Relaxed structures from a DFT study of a free-standing (101) film of 6 cation layers cut from rutile (P42/mnm) GeO2; at +2% biaxial strain, bare

They can include metastable forms, forms that only their symmetry keeps from distorting, and reference structures, such as a clean host or a free molecule. Many lattices were held, and may come from another functional. Learned potentials proposed many of the starting structures, and made any amorphous part.

A bulk crystal (GeO2), relaxed in r2SCAN+rVV10 with the lattice of the film's plane held:
{"group": "P2_1/c", "cell": {"a": 2.861, "b": 4.492, "c": 5.23, "beta": 121.56}, "sites": [["Ge", "2a", 0, 0, 0], ["O", "4e", 0.3072, 0.6911, 0.3051]]}

A film (12 Ge and 24 O atoms), relaxed in r2SCAN+rVV10:
36
Lattice="4.4923 0 0 0 5.3645 0 0 0 28" pbc="T T F"
O 2.833 1.532 7.02
O 2.93 4.22 7.084
Ge 2.302 0.185 8.049
Ge 2.362 2.886 8.075
O 1.059 4.225 8.719
O 1.308 1.56 8.925
O 3.263 0.158 9.648
O 3.397 2.837 9.627
Ge 0.01 4.184 10.313
Ge 2.222 1.482 10.539
O 0.921 0.288 11.181
O 1.271 2.993 11.198
O 3.573 4.307 12.014
O 3.147 1.63 12.095
Ge 4.488 0.391 12.8
Ge 2.233 3.14 12.811
O 0.882 1.899 13.555
O 1.341 4.61 13.561
O 3.587 0.487 14.44
O 3.128 3.198 14.446
Ge 4.479 1.958 15.189
Ge 2.242 4.705 15.201
O 0.901 3.467 15.905
O 1.327 0.79 15.986
O 3.518 2.105 16.802
O 3.168 4.809 16.819
Ge 4.468 3.616 17.462
Ge 2.256 0.914 17.686
O 1.151 2.261 18.373
O 1.017 4.94 18.352
O 3.554 3.538 19.075
O 3.305 0.874 19.281
Ge 0.116 2.211 19.925
Ge 0.056 4.913 19.952
O 0.683 0.879 20.917
O 0.587 3.566 20.98

A film (12 Ge and 24 O atoms), relaxed in r2SCAN+rVV10:
36
Lattice="4.4923 0 0 0 5.3645 0 0 0 27.9" pbc="T T F"
O 3.897 4.214 6.997
O 3.803 1.536 7.06
Ge 4.434 2.865 8.022
Ge 4.369 0.203 8.052
O 1.185 1.543 8.691
O 0.935 4.24 8.898
O 3.336 0.153 9.602
O 3.475 2.837 9.625
Ge 2.233 1.504 10.287
Ge 0.025 4.158 10.514
O 0.97 0.314 11.16
O 1.328 2.972 11.162
O 3.159 1.621 11.995
O 3.595 4.309 12.071
Ge 0.011 0.461 12.767
Ge 2.25 3.074 12.791
O 0.888 1.927 13.53
O 1.367 4.609 13.51
O 3.619 0.496 14.422
O 3.122 3.171 14.436
Ge 2.237 4.707 15.149
Ge 0.003 1.976 15.18
O 1.379 0.842 15.923
O 0.871 3.509 15.874
O 3.581 2.082 16.816
O 3.112 4.759 16.801
Ge 4.447 3.638 17.455
Ge 2.279 0.919 17.636
O 0.897 5.1 18.231
O 1.284 2.407 18.303
O 3.096 0.823 19.25
O 3.721 3.539 19.196
Ge 4.491 5.238 19.839
Ge 0.644 2.642 19.987
O 0.566 1.206 20.903
O 0.992 4.093 20.872

A film (12 Ge and 24 O atoms), relaxed in r2SCAN+rVV10:
36
Lattice="4.4923 0 0 0 5.3645 0 0 0 27.9" pbc="T T F"
O 2.832 1.532 7.025
O 2.931 4.218 7.09
Ge 2.299 0.184 8.051
Ge 2.361 2.886 8.081
O 1.056 4.225 8.721
O 1.306 1.558 8.928
O 3.396 2.835 9.631
O 3.259 0.155 9.652
Ge 0.008 4.184 10.316
Ge 2.217 1.477 10.542
O 0.915 0.288 11.187
O 1.271 2.994 11.192
O 3.573 4.304 12.02
O 3.141 1.627 12.098
Ge 4.483 0.391 12.812
Ge 2.232 3.141 12.802
O 0.878 1.915 13.542
O 1.346 4.609 13.557
O 3.118 3.187 14.449
O 3.605 0.488 14.459
Ge 0.005 1.997 15.181
Ge 2.232 4.678 15.202
O 1.364 0.812 15.936
O 0.873 3.494 15.933
O 3.566 2.094 16.821
O 3.164 4.775 16.832
Ge 2.294 0.915 17.573
Ge 4.438 3.592 17.573
O 1.232 2.341 18.268
O 1.008 5.023 18.268
O 3.003 1.018 19.297
O 3.731 3.698 19.299
Ge 1.74 2.072 19.987
Ge 0.501 4.754 19.986
O 0.73 0.879 20.875
O 1.512 3.562 20.875

A film (12 Ge and 24 O atoms), relaxed in r2SCAN+rVV10:
36
Lattice="4.4923 0 0 0 5.3645 0 0 0 27.7" pbc="T T F"
O 3.757 1.53 6.977
O 2.973 4.213 6.977
Ge 2.744 0.339 7.864
Ge 3.986 3.021 7.864
O 1.485 1.401 8.551
O 0.753 4.084 8.551
O 3.248 0.071 9.584
O 3.482 2.753 9.584
Ge 2.19 1.506 10.277
Ge 0.048 4.188 10.277
O 0.913 0.33 11.021
O 1.325 3.012 11.021
O 3.115 1.604 11.92
O 3.615 4.286 11.92
Ge 4.476 0.426 12.659
Ge 2.253 3.108 12.659
O 0.869 1.934 13.387
O 1.368 4.616 13.387
O 3.614 0.495 14.312
O 3.115 3.178 14.312
Ge 0.007 2.004 15.04
Ge 2.23 4.686 15.04
O 1.368 0.825 15.78
O 0.869 3.507 15.78
O 3.571 2.099 16.679
O 3.159 4.781 16.679
Ge 2.294 0.922 17.423
Ge 4.436 3.604 17.423
O 1.236 2.356 18.116
O 1.002 5.039 18.116
O 2.999 1.027 19.149
O 3.731 3.709 19.149
Ge 1.74 2.088 19.836
Ge 0.498 4.77 19.836
O 0.727 0.896 20.723
O 1.511 3.578 20.723
